Relaxed structures from a DFT study of the reaction La-O + NH3 → La-NH2 + H-O of one molecule with one La-O bond in amorphous LaAlO3

They can include metastable forms, forms that only their symmetry keeps from distorting, and reference structures, such as a clean host or a free molecule. Many lattices were held, and may come from another functional. Learned potentials proposed many of the starting structures, and made any amorphous part.

A cell of the film with the gas or its products, at a minimum along the reaction's path (21 Al, 3 H, 21 La, 1 N and 63 O atoms), relaxed in r2SCAN+rVV10:
109
Lattice="11.3335 0.2882 -0.0086 0.2871 11.6971 -0.0425 -0.0135 -0.0481 11.3917" pbc="T T T"
O 6.246 4.007 0.016
Al 2.552 9.676 0.034
Al 6.599 5.712 0.106
Al 10.712 9.247 0.34
O 3.127 8.054 0.384
Al 2.299 3.747 0.546
La 11.187 1.088 0.638
O 5.378 1.315 0.662
O 9.458 3.081 0.949
O 8.096 6.301 0.876
O 5.45 6.738 0.935
O 1.659 5.311 1.029
La 10.356 5.246 1.107
O 3.25 10.889 1.083
O 1.091 2.69 1.233
Al 5.423 2.981 1.197
O 3.761 3.434 1.435
Al 4.11 7.52 1.759
La 5.756 11.014 2.034
O 9.281 0.487 2.108
O 10.537 9.489 2.126
O 7.71 9.751 2.38
O 5.003 8.799 2.6
O 6.32 3.055 2.704
Al 9.197 10.614 2.682
Al 2.507 10.753 2.674
O 0.913 0.206 2.845
Al 1.874 5.724 2.778
La 7.235 7.555 2.779
O 3.409 6.546 3.015
O 0.457 6.707 3.012
La 2.501 2.061 3.134
La 8.741 2.645 3.101
O 9.45 4.976 3.237
O 1.995 9.172 3.173
Al 0.393 8.417 3.255
O 3.802 11.337 3.695
O 6.588 0.492 3.944
O 2.129 4.343 3.88
Al 6.026 2.137 4.191
O 9.065 10.685 4.487
O 4.381 2.374 4.611
O 5.941 6.937 4.586
Al 9.659 5.831 4.746
O 8.994 7.536 4.702
La 4.469 5.009 4.786
La 4.019 8.915 4.816
O 11.183 9.172 4.853
O 9.769 1.919 5.138
La 0.305 11.548 5.08
O 7.167 2.893 5.247
Al 7.368 11.068 5.234
O 1.652 1.544 5.291
Al 9.415 9.176 5.422
O 11.17 5.714 5.602
O 5.622 10.541 5.689
O 8.625 5.155 6.034
O 3.102 7.014 6.031
La 1.35 3.701 6.14
O 7.646 9.396 6.134
La 3.684 0.599 6.215
Al 8.383 2.107 6.213
O 2.467 10.446 6.373
La 7.28 6.899 6.546
O 7.499 0.558 6.635
La 0.791 7.328 6.617
O 3.422 4.069 6.654
O 5.402 5.64 7.019
N 10.039 9.514 7.194
Al 6.257 9.78 7.336
H 10.557 10.401 7.25
O 10.977 0.305 7.433
Al 4.189 6.877 7.394
O 5.135 8.383 7.428
O 9.034 2.542 7.81
H 9.831 8.094 7.75
H 9.214 9.74 7.759
La 10.087 4.815 7.891
O 9.519 7.128 7.893
O 0.898 5.443 8.106
O 5.663 11.315 8.133
Al 6.737 0.766 8.236
O 0.451 2.579 8.261
Al 10.482 1.655 8.367
O 3.311 1.782 8.36
La 4.608 4.003 8.61
La 1.504 10.413 8.563
O 6.218 2.363 8.698
O 1.277 8.189 8.679
O 7.258 9.206 8.879
O 3.754 6.478 9.038
Al 1.859 2.231 9.271
O 7.604 0.282 9.671
O 6.646 6.345 9.872
O 3.418 9.939 9.915
O 10.133 1.435 10.038
O 9.459 4.939 10.092
La 1.606 6.405 10.074
La 8.775 7.342 10.116
La 5.142 8.217 10.077
O 1.703 0.758 10.21
O 2.45 3.658 10.188
Al 7.699 10.361 10.225
La 4.207 0.343 10.252
La 8.191 2.681 10.37
O 9.167 9.657 10.953
O 6.167 10.194 11.13
O 10.853 7.492 11.308
O 0.795 9.855 11.283

A cell of the film with the gas or its products, at a minimum along the reaction's path (21 Al, 3 H, 21 La, 1 N and 63 O atoms), relaxed in r2SCAN+rVV10:
109
Lattice="11.3335 0.2882 -0.0086 0.2871 11.6971 -0.0425 -0.0135 -0.0481 11.3917" pbc="T T T"
O 6.221 3.992 0.02
Al 2.509 9.661 0.016
Al 6.562 5.705 0.098
Al 10.689 9.232 0.336
O 3.072 8.032 0.379
Al 2.298 3.711 0.572
La 11.156 1.058 0.656
O 5.316 1.308 0.691
O 8.051 6.289 0.874
O 5.405 6.73 0.918
O 9.459 3.054 0.971
O 1.626 5.267 1.04
La 10.297 5.253 1.087
O 3.24 10.863 1.064
O 1.118 2.62 1.232
Al 5.407 2.976 1.211
O 3.757 3.457 1.474
Al 4.072 7.512 1.754
O 10.52 9.461 2.124
La 5.757 11.004 2.054
O 9.288 0.468 2.159
O 7.705 9.738 2.422
O 4.984 8.788 2.58
O 6.32 3.04 2.707
Al 9.199 10.589 2.72
Al 2.51 10.728 2.664
Al 1.854 5.696 2.79
La 7.217 7.532 2.788
O 0.916 0.179 2.858
O 3.39 6.52 3.01
O 0.447 6.691 3.015
La 2.499 2.036 3.147
La 8.733 2.647 3.117
O 2.006 9.142 3.15
O 9.41 4.996 3.217
Al 0.396 8.404 3.235
O 3.803 11.313 3.694
O 2.11 4.323 3.897
O 6.604 0.485 3.963
Al 6.026 2.126 4.196
O 9.092 10.673 4.53
O 4.381 2.361 4.615
O 5.894 6.962 4.589
Al 9.627 5.829 4.734
O 8.99 7.543 4.726
La 4.46 5.002 4.794
La 4.05 8.896 4.804
O 11.196 9.164 4.829
La 0.284 11.554 5.075
O 9.763 1.946 5.152
O 1.654 1.539 5.302
O 7.143 2.896 5.26
Al 7.396 11.068 5.262
Al 9.442 9.16 5.485
O 11.149 5.715 5.586
O 5.651 10.52 5.687
O 8.589 5.121 5.984
O 3.054 7.059 6.046
La 3.713 0.598 6.214
Al 8.374 2.137 6.227
La 1.325 3.683 6.154
O 7.706 9.429 6.212
O 2.454 10.485 6.419
La 7.31 6.9 6.593
La 0.723 7.308 6.565
O 7.508 0.577 6.65
O 3.4 4.065 6.662
O 5.367 5.651 7.028
N 10.232 9.461 7.232
H 10.305 10.488 7.294
O 10.949 0.382 7.417
Al 4.173 6.904 7.381
O 5.136 8.392 7.42
Al 6.274 9.778 7.356
O 9.008 2.576 7.829
La 10.038 4.866 7.878
O 9.323 7.004 7.942
H 9.472 9.235 7.876
O 0.884 5.501 8.119
O 5.661 11.323 8.128
Al 6.736 0.775 8.246
O 0.457 2.608 8.29
Al 10.464 1.715 8.38
O 3.307 1.772 8.364
La 1.494 10.574 8.529
La 4.623 4.014 8.605
O 6.206 2.377 8.687
H 11.366 8.71 8.75
O 0.995 8.25 8.864
O 7.21 9.199 8.919
O 3.651 6.571 9.013
Al 1.866 2.241 9.28
O 7.568 0.293 9.701
O 6.572 6.308 9.852
O 3.358 9.908 9.881
O 10.129 1.43 10.042
O 9.44 4.883 10.133
La 1.603 6.296 10.145
La 8.743 7.331 10.05
La 5.125 8.213 10.086
O 1.694 0.748 10.187
O 2.454 3.665 10.209
Al 7.682 10.362 10.239
La 4.211 0.315 10.265
La 8.194 2.707 10.38
O 9.157 9.66 10.944
O 6.141 10.207 11.145
O 10.857 7.483 11.279
O 0.756 9.88 11.304

A cell of the film after the reaction (21 Al, 3 H, 21 La, 1 N and 63 O atoms), relaxed in r2SCAN+rVV10:
109
Lattice="11.3335 0.2882 -0.0086 0.2871 11.6971 -0.0425 -0.0135 -0.0481 11.3917" pbc="T T T"
O 6.225 3.988 0.026
Al 2.494 9.65 -0.002
Al 6.553 5.704 0.099
Al 10.676 9.234 0.332
O 3.061 8.022 0.368
Al 2.317 3.69 0.584
La 11.159 1.054 0.652
O 5.278 1.307 0.69
O 8.043 6.3 0.872
O 5.392 6.725 0.917
O 9.482 3.072 0.969
O 1.617 5.237 1.042
La 10.285 5.278 1.088
O 3.22 10.852 1.052
O 1.158 2.576 1.228
Al 5.406 2.971 1.214
O 3.77 3.479 1.505
Al 4.06 7.511 1.751
O 9.28 0.471 2.141
O 10.51 9.457 2.115
La 5.745 11.007 2.052
O 7.697 9.746 2.412
O 4.974 8.788 2.573
O 6.333 3.016 2.702
Al 9.193 10.595 2.711
Al 2.498 10.716 2.655
Al 1.843 5.686 2.785
La 7.205 7.546 2.784
O 0.906 0.168 2.863
O 3.374 6.52 3.006
O 0.424 6.679 2.964
La 8.744 2.653 3.114
O 2 9.126 3.132
La 2.505 2.021 3.157
O 9.413 5.005 3.219
Al 0.389 8.389 3.221
O 3.79 11.303 3.689
O 2.101 4.319 3.895
O 6.599 0.475 3.965
Al 6.034 2.119 4.2
O 9.092 10.675 4.521
O 4.389 2.357 4.624
O 5.883 6.974 4.588
Al 9.634 5.849 4.731
O 8.976 7.554 4.716
La 4.454 5.001 4.784
La 4.039 8.888 4.802
O 11.194 9.143 4.814
O 9.768 1.944 5.144
La 0.287 11.547 5.08
O 1.655 1.544 5.307
O 7.157 2.897 5.253
Al 7.396 11.066 5.264
Al 9.447 9.167 5.477
O 11.156 5.755 5.586
O 5.648 10.513 5.687
O 8.596 5.14 5.983
La 1.319 3.703 6.147
O 3.041 7.067 6.053
La 3.703 0.588 6.219
Al 8.384 2.135 6.224
O 7.711 9.435 6.217
O 2.435 10.481 6.426
O 7.516 0.577 6.65
La 7.31 6.912 6.582
La 0.705 7.345 6.618
O 3.394 4.081 6.652
O 5.374 5.651 7.01
N 10.268 9.517 7.201
H 10.26 10.543 7.274
O 10.956 0.421 7.409
Al 4.173 6.897 7.373
O 5.134 8.388 7.42
Al 6.269 9.778 7.355
O 9.017 2.593 7.822
La 10.038 4.883 7.876
O 9.354 7.043 7.934
H 9.568 9.22 7.883
O 0.884 5.5 8.13
O 5.662 11.327 8.124
Al 6.74 0.776 8.245
O 0.463 2.638 8.297
Al 10.474 1.742 8.381
O 3.32 1.787 8.357
La 1.443 10.561 8.527
La 4.638 4.009 8.589
O 6.227 2.385 8.678
O 1.062 8.226 8.923
O 7.198 9.197 8.921
O 3.666 6.548 9.007
H 11.446 8.56 9.124
Al 1.875 2.244 9.271
O 7.566 0.294 9.703
O 6.563 6.303 9.85
O 3.348 9.906 9.868
O 10.13 1.438 10.038
La 8.722 7.333 10.04
O 9.418 4.892 10.122
La 5.113 8.214 10.079
O 1.686 0.742 10.158
O 2.478 3.651 10.22
La 1.644 6.239 10.158
Al 7.671 10.363 10.237
La 4.192 0.304 10.257
La 8.2 2.716 10.377
O 9.144 9.656 10.94
O 6.13 10.207 11.143
O 10.862 7.498 11.231
O 0.74 9.882 11.286

A cell of the film with the gas or its products, at a minimum along the reaction's path (21 Al, 3 H, 21 La, 1 N and 63 O atoms), relaxed in r2SCAN+rVV10:
109
Lattice="11.3335 0.2882 -0.0086 0.2871 11.6971 -0.0425 -0.0135 -0.0481 11.3917" pbc="T T T"
O 6.262 4.018 0.01
Al 6.629 5.727 0.089
Al 2.556 9.677 0.057
O 3.125 8.051 0.401
Al 10.711 9.246 0.385
Al 2.316 3.783 0.549
La 11.198 1.091 0.65
O 5.33 1.333 0.696
O 8.112 6.309 0.869
O 5.466 6.743 0.921
O 9.477 3.055 0.957
O 1.649 5.339 1.032
La 10.348 5.244 1.066
O 3.267 10.876 1.106
O 1.125 2.696 1.222
Al 5.433 3.008 1.202
O 3.781 3.502 1.449
Al 4.127 7.509 1.759
La 5.77 11.015 2.054
O 9.319 0.483 2.168
O 10.543 9.477 2.187
O 7.723 9.756 2.444
O 5.011 8.798 2.595
O 6.356 3.057 2.697
Al 9.212 10.615 2.737
Al 2.526 10.763 2.7
Al 1.882 5.728 2.792
La 7.256 7.538 2.78
O 0.944 0.23 2.853
O 3.42 6.548 3.019
La 2.531 2.078 3.118
La 8.774 2.659 3.119
O 0.492 6.726 3.102
O 9.467 4.987 3.206
Al 0.392 8.43 3.335
O 1.978 9.216 3.272
O 3.837 11.34 3.705
O 2.141 4.343 3.89
O 6.62 0.489 3.954
Al 6.053 2.137 4.179
O 4.408 2.382 4.591
O 5.946 6.936 4.581
O 9.109 10.677 4.55
Al 9.669 5.811 4.729
O 9.019 7.525 4.713
La 4.484 5.013 4.796
La 4.067 8.914 4.816
O 11.177 9.156 4.966
La 0.337 11.559 5.08
O 9.804 1.926 5.161
Al 7.397 11.072 5.248
O 1.688 1.532 5.29
O 7.182 2.87 5.255
Al 9.41 9.14 5.475
O 11.173 5.657 5.598
O 5.659 10.542 5.696
O 8.617 5.1 5.969
O 3.141 7.017 6.034
La 3.737 0.622 6.211
Al 8.406 2.11 6.226
La 1.361 3.654 6.158
O 7.678 9.396 6.157
O 2.512 10.482 6.389
La 7.333 6.864 6.582
La 0.843 7.23 6.573
O 7.534 0.549 6.658
O 3.435 4.043 6.66
O 5.407 5.633 7.047
Al 6.279 9.788 7.348
O 10.941 0.285 7.443
Al 4.227 6.895 7.4
O 5.168 8.394 7.437
N 9.896 9.624 7.378
H 10.127 10.637 7.427
O 9.041 2.545 7.826
La 10.071 4.847 7.864
O 9.388 7.023 7.887
H 9.007 9.48 7.871
H 10.611 9.148 7.951
O 0.931 5.457 8.118
O 5.676 11.324 8.138
Al 6.75 0.776 8.251
O 0.481 2.554 8.266
Al 10.492 1.661 8.376
O 3.321 1.766 8.374
La 1.573 10.468 8.538
La 4.61 4.008 8.625
O 1.004 8.274 8.626
O 6.217 2.374 8.693
O 7.288 9.245 8.889
O 3.707 6.564 9.03
Al 1.878 2.229 9.294
O 7.601 0.304 9.7
O 6.647 6.358 9.853
O 3.413 9.914 9.926
O 10.152 1.426 10.046
La 8.825 7.353 10.017
O 9.477 4.902 10.114
La 1.573 6.478 10.073
La 5.17 8.219 10.1
O 1.726 0.752 10.23
O 2.471 3.667 10.192
La 4.228 0.341 10.268
Al 7.719 10.38 10.257
La 8.221 2.71 10.37
O 9.184 9.679 10.981
O 6.178 10.211 11.147
O 10.867 7.5 11.327
O 0.801 9.851 11.336

A cell of the film with the gas or its products, at a minimum along the reaction's path (21 Al, 3 H, 21 La, 1 N and 63 O atoms), relaxed in r2SCAN+rVV10:
109
Lattice="11.3335 0.2882 -0.0086 0.2871 11.6971 -0.0425 -0.0135 -0.0481 11.3917" pbc="T T T"
O 10.854 7.522 -0.029
O 6.277 3.982 0.068
Al 6.622 5.701 0.101
Al 2.534 9.649 0.06
O 3.124 8.03 0.395
Al 10.678 9.219 0.411
Al 2.267 3.744 0.581
La 11.138 1.123 0.697
O 5.357 1.29 0.685
O 8.102 6.298 0.884
O 5.449 6.699 0.923
O 9.422 3.017 0.972
La 10.347 5.244 1.083
O 1.663 5.316 1.087
O 3.259 10.849 1.111
Al 5.393 2.958 1.209
O 1.036 2.717 1.278
O 3.73 3.398 1.441
Al 4.127 7.484 1.751
La 5.754 11.005 2.056
O 10.532 9.482 2.194
O 9.391 0.528 2.369
O 7.731 9.775 2.421
O 5.049 8.765 2.564
Al 2.522 10.727 2.715
O 0.941 0.198 2.848
O 6.194 3.043 2.776
Al 1.891 5.729 2.84
La 7.291 7.547 2.779
Al 9.209 10.618 2.777
O 3.444 6.542 3.046
La 8.616 2.755 3.111
O 0.475 6.715 3.092
La 2.488 2.056 3.167
O 9.403 5.046 3.219
O 2.037 9.133 3.184
Al 0.419 8.427 3.318
O 3.806 11.299 3.749
O 2.171 4.334 3.92
O 6.614 0.493 3.983
Al 5.951 2.087 4.255
O 5.952 6.974 4.59
O 9.071 10.685 4.582
O 4.31 2.245 4.709
La 4.544 4.969 4.83
Al 9.672 5.849 4.756
O 9.059 7.579 4.766
La 4.136 8.759 4.765
O 11.256 9.283 4.903
La 11.09 0.341 4.987
O 9.607 2.084 5.154
O 1.59 1.531 5.313
O 6.976 2.97 5.331
Al 7.369 11.078 5.299
Al 9.466 9.194 5.545
O 11.171 5.692 5.628
O 5.627 10.521 5.718
H 1.672 9.81 5.809
O 8.596 5.121 5.976
O 3.072 7.01 6.053
La 3.611 0.536 6.239
La 1.383 3.734 6.19
O 7.698 9.442 6.243
Al 8.245 2.238 6.272
O 2.355 10.211 6.382
La 7.342 6.908 6.62
O 7.462 0.619 6.666
O 3.469 4.064 6.673
La 0.676 7.337 6.757
O 5.414 5.652 7.029
O 10.982 0.402 7.337
N 10.233 9.551 7.277
H 10.198 10.58 7.272
Al 4.178 6.873 7.399
O 5.139 8.373 7.44
Al 6.258 9.771 7.379
O 8.993 2.582 7.852
La 10.057 4.846 7.886
O 9.399 7.016 7.922
H 9.526 9.272 7.957
O 0.908 5.437 8.146
O 5.626 11.311 8.152
Al 6.696 0.764 8.274
Al 10.465 1.697 8.343
O 0.437 2.606 8.299
O 3.277 1.774 8.371
La 4.617 4.014 8.634
O 6.225 2.382 8.712
O 1.237 8.177 8.818
La 1.1 10.389 8.8
O 7.216 9.194 8.937
O 3.745 6.469 9.045
Al 1.838 2.233 9.301
O 7.557 0.276 9.71
O 6.639 6.322 9.864
O 3.299 9.94 9.896
O 10.148 1.304 9.999
La 8.802 7.345 10.038
O 9.469 4.872 10.149
La 1.62 6.37 10.132
La 5.124 8.202 10.078
O 2.428 3.66 10.223
La 4.127 0.298 10.275
O 1.669 0.779 10.27
Al 7.672 10.351 10.266
La 8.194 2.679 10.356
O 9.168 9.678 10.985
O 6.134 10.178 11.167
O 0.76 9.846 11.341

A cell of the film after the reaction (21 Al, 3 H, 21 La, 1 N and 63 O atoms), relaxed in r2SCAN+rVV10:
109
Lattice="11.3335 0.2882 -0.0086 0.2871 11.6971 -0.0425 -0.0135 -0.0481 11.3917" pbc="T T T"
O 6.254 3.947 0.012
O 0.754 9.869 -0.032
Al 6.601 5.667 0.089
Al 2.513 9.608 0.065
O 3.102 7.989 0.391
Al 10.649 9.195 0.4
Al 2.291 3.74 0.592
La 11.142 1.108 0.683
O 5.262 1.271 0.694
O 9.46 3.007 0.936
O 8.081 6.268 0.867
O 5.427 6.655 0.928
La 10.338 5.248 1.066
O 1.639 5.298 1.077
O 3.228 10.82 1.11
Al 5.39 2.943 1.191
O 1.082 2.675 1.269
O 3.751 3.447 1.484
Al 4.101 7.446 1.748
La 5.723 10.984 2.049
O 10.489 9.45 2.176
O 9.338 0.489 2.272
O 7.694 9.749 2.409
O 5.011 8.743 2.549
O 6.287 3.01 2.704
Al 2.485 10.705 2.707
Al 1.853 5.707 2.83
La 7.259 7.526 2.764
Al 9.175 10.598 2.752
O 0.912 0.185 2.853
O 3.399 6.528 3.049
La 8.685 2.713 3.1
O 0.427 6.681 3.055
La 2.482 2.035 3.166
O 9.428 5.013 3.202
O 1.982 9.117 3.175
Al 0.372 8.391 3.296
O 3.762 11.246 3.769
O 2.132 4.316 3.916
O 6.585 0.455 3.964
Al 5.998 2.085 4.189
O 4.354 2.292 4.614
O 5.91 6.965 4.573
O 9.051 10.669 4.558
Al 9.672 5.846 4.726
O 9.005 7.554 4.725
La 4.092 8.778 4.743
La 4.5 4.962 4.804
O 11.185 9.215 4.874
La 11.448 11.913 4.981
O 9.668 1.973 5.133
O 1.641 1.486 5.343
O 7.063 2.907 5.271
Al 7.353 11.052 5.28
Al 9.429 9.165 5.516
O 11.166 5.714 5.611
O 5.616 10.514 5.715
O 8.595 5.115 5.944
O 3.051 7.006 6.047
Al 8.299 2.158 6.24
La 1.365 3.729 6.182
O 7.672 9.406 6.22
La 3.691 0.626 6.266
La 7.32 6.881 6.58
O 7.476 0.572 6.66
O 3.47 3.985 6.652
La 0.677 7.378 6.729
O 2.63 10.232 6.764
O 5.385 5.643 7.009
O 11.037 0.396 7.331
N 10.192 9.559 7.258
H 3.239 9.695 7.311
H 10.127 10.586 7.259
Al 4.157 6.859 7.39
O 5.07 8.395 7.444
Al 6.244 9.761 7.367
O 9.035 2.558 7.811
La 10.05 4.851 7.849
O 9.363 7.011 7.898
H 9.483 9.262 7.93
O 0.901 5.434 8.112
O 5.63 11.309 8.144
Al 6.708 0.752 8.266
Al 10.506 1.697 8.324
O 0.467 2.612 8.302
O 3.329 1.79 8.42
La 4.636 4.002 8.638
O 6.27 2.392 8.652
O 1.221 8.165 8.809
O 7.191 9.181 8.922
La 1.027 10.388 8.851
O 3.732 6.451 9.035
Al 1.861 2.235 9.311
O 7.543 0.268 9.718
O 6.609 6.302 9.855
O 3.275 9.896 9.9
O 10.165 1.264 9.966
La 8.775 7.325 10.016
O 9.452 4.859 10.111
La 1.598 6.345 10.104
La 5.104 8.175 10.085
O 2.444 3.661 10.234
La 4.102 0.255 10.266
O 1.668 0.766 10.255
La 8.222 2.673 10.329
Al 7.653 10.335 10.255
O 9.15 9.654 10.958
O 6.119 10.155 11.162
O 10.817 7.455 11.339

A cell of the film with the gas or its products, at a minimum along the reaction's path (21 Al, 3 H, 21 La, 1 N and 63 O atoms), relaxed in r2SCAN+rVV10:
109
Lattice="11.3335 0.2882 -0.0086 0.2871 11.6971 -0.0425 -0.0135 -0.0481 11.3917" pbc="T T T"
Al 6.699 5.9 -0.019
O 10.866 7.586 -0.035
O 0.791 9.916 0.021
H 2.421 1.127 0.063
Al 2.511 9.579 0.082
O 3.09 7.924 0.301
O 5.708 1.624 0.503
Al 10.711 9.259 0.47
La 11.042 1.13 0.639
Al 2.19 3.795 0.559
H 3.965 1.489 0.827
O 5.499 6.876 0.829
N 3.064 1.006 0.882
O 9.313 3.039 0.924
O 8.136 6.42 0.861
O 1.59 5.382 1.038
H 3.39 11.674 0.995
Al 5.413 3.248 1.141
La 10.297 5.264 1.08
O 0.881 2.84 1.253
O 3.715 3.57 1.375
O 3.203 10.265 1.487
Al 4.115 7.53 1.714
La 5.666 10.947 2.103
O 9.27 0.458 2.248
O 10.49 9.446 2.285
O 7.627 9.731 2.343
O 6.189 3.353 2.715
O 5.049 8.718 2.669
Al 9.113 10.563 2.676
Al 1.841 5.771 2.796
La 7.176 7.478 2.776
O 0.838 0.156 2.899
La 8.567 2.635 2.997
O 3.401 6.569 2.976
Al 2.377 10.644 2.968
La 2.304 2.101 3.132
O 0.424 6.726 3.13
O 9.406 4.878 3.227
Al 0.268 8.392 3.514
O 1.82 9.181 3.715
O 6.588 0.715 3.788
O 3.773 11.262 3.844
O 2.086 4.398 3.907
Al 5.876 2.297 4.106
O 4.216 2.335 4.467
O 8.883 10.563 4.495
O 5.941 6.869 4.689
O 8.868 7.304 4.684
La 4.436 4.993 4.807
Al 9.64 5.633 4.772
La 4.106 8.851 4.915
La 11.035 0.302 5.144
O 9.64 2.183 5.094
O 10.916 9.077 5.134
Al 7.391 11.394 5.113
O 6.82 3.1 5.297
Al 9.172 8.963 5.326
O 1.517 1.464 5.358
O 11.14 5.659 5.641
O 5.977 10.408 5.556
La 1.304 3.655 6.145
O 8.691 4.726 6.061
O 3.12 6.993 6.105
La 3.676 0.574 6.184
Al 8.333 2.827 6.15
O 7.556 0.778 6.468
O 7.963 9.1 6.544
O 3.417 3.909 6.637
O 2.73 10.4 6.582
La 7.323 6.699 6.663
La 0.752 7.254 6.721
O 5.359 5.569 7.108
Al 6.476 9.732 7.328
Al 4.245 6.898 7.436
O 5.282 8.357 7.408
O 11.079 11.893 7.41
O 9.565 7.018 7.786
O 8.892 2.606 7.861
O 5.803 11.326 7.924
Al 6.849 0.858 8.052
La 10.173 4.803 8.066
O 0.345 2.479 8.219
O 1.012 5.406 8.15
Al 10.308 1.594 8.365
O 3.191 1.661 8.41
La 4.453 3.984 8.625
La 1.539 10.507 8.586
O 6.047 2.306 8.671
O 1.039 8.28 8.75
O 7.244 9.29 9.047
O 3.748 6.585 9.071
Al 1.735 2.178 9.277
O 7.473 0.34 9.626
O 6.775 6.537 9.758
La 8.935 7.532 9.896
La 4.64 0.442 10.043
O 9.942 1.435 10.048
La 1.605 6.483 10.148
La 5.175 8.313 10.073
O 3.432 10.085 10.071
O 1.366 0.77 10.222
O 2.324 3.606 10.198
O 9.474 5.004 10.18
Al 7.738 10.454 10.319
La 8.012 2.684 10.395
O 9.206 9.801 11.074
O 6.173 10.366 11.206
O 6.198 4.19 11.308

A cell of the film after the reaction (21 Al, 3 H, 21 La, 1 N and 63 O atoms), relaxed in r2SCAN+rVV10:
109
Lattice="11.3335 0.2882 -0.0086 0.2871 11.6971 -0.0425 -0.0135 -0.0481 11.3917" pbc="T T T"
Al 6.825 5.999 -0.01
O 10.858 7.62 -0.029
O 0.73 9.925 -0.009
Al 2.447 9.555 0.095
O 4.012 3.588 0.244
Al 2.243 3.713 0.331
O 6.727 4.308 0.253
H 6.385 0.909 0.442
O 3.014 7.902 0.352
Al 10.645 9.288 0.477
La 11.16 1.107 0.65
O 6.614 1.831 0.678
O 8.207 6.715 0.811
O 5.488 6.845 0.787
H 3.734 1.972 0.864
O 9.594 3.045 0.977
Al 5.55 3.277 1.023
O 1.586 5.202 1.018
H 3.092 0.495 1.131
La 10.213 5.417 1.123
N 3.949 1.049 1.246
O 1.362 2.499 1.204
O 3.108 10.414 1.409
Al 4.076 7.421 1.696
La 5.54 10.879 2.183
O 9.282 0.447 2.329
O 10.429 9.426 2.286
O 7.591 9.679 2.389
O 4.941 8.642 2.652
Al 9.05 10.553 2.718
La 8.389 2.617 2.847
O 5.609 3.33 2.76
Al 1.824 5.641 2.756
La 7.143 7.46 2.822
O 0.819 0.093 2.904
O 3.401 6.402 2.928
Al 2.317 10.538 2.949
O 0.389 6.626 3.037
La 2.405 1.921 3.227
O 9.116 4.972 3.194
Al 0.202 8.3 3.467
O 1.786 9.032 3.618
O 6.5 0.716 3.796
O 2.105 4.251 3.832
O 3.664 11.099 3.942
Al 5.709 2.247 4.159
O 8.783 10.591 4.557
O 8.771 7.324 4.733
O 4.138 2.179 4.811
Al 9.499 5.615 4.774
O 5.856 6.916 4.754
La 4.468 4.955 4.862
La 4.072 8.774 4.93
La 10.873 0.338 5.03
O 9.417 2.175 4.97
O 6.735 3.229 5.141
O 10.838 9.035 5.07
Al 7.292 11.452 5.172
O 1.401 1.395 5.341
Al 9.099 8.983 5.379
O 11.058 5.597 5.55
O 5.91 10.43 5.656
Al 8.18 2.841 6.098
La 1.287 3.623 6.086
O 8.591 4.731 6.086
O 3.083 6.997 6.121
La 3.547 0.394 6.296
O 7.282 0.944 6.496
O 7.926 9.141 6.647
O 3.31 4.12 6.678
La 7.267 6.717 6.734
La 0.696 7.224 6.662
O 2.549 10.263 6.726
O 5.344 5.556 7.19
O 10.877 11.803 7.309
Al 6.408 9.76 7.412
Al 4.197 6.872 7.46
O 5.241 8.345 7.467
O 9.53 6.999 7.724
O 8.828 2.627 7.804
O 0.263 2.362 8.035
La 10.144 4.79 8.03
O 0.935 5.427 8.059
O 5.687 11.336 8.074
Al 6.691 0.916 8.166
Al 10.187 1.538 8.244
O 3.109 1.792 8.327
La 1.24 10.411 8.618
La 4.316 3.965 8.7
O 0.778 8.203 8.751
O 5.959 2.34 8.907
O 3.675 6.611 9.102
O 7.144 9.331 9.148
Al 1.583 2.146 9.186
O 7.72 0.375 9.477
O 6.798 6.555 9.738
La 8.966 7.634 9.822
O 10.151 1.48 9.987
O 1.894 3.69 10.002
O 3.324 9.943 10.011
La 4.107 0.383 10.106
La 1.505 6.429 10.113
La 5.127 8.277 10.084
O 1.613 0.701 10.191
O 9.5 5.071 10.189
Al 7.718 10.585 10.298
La 8.201 2.753 10.371
O 9.174 9.859 11.055
O 6.205 10.784 11.243
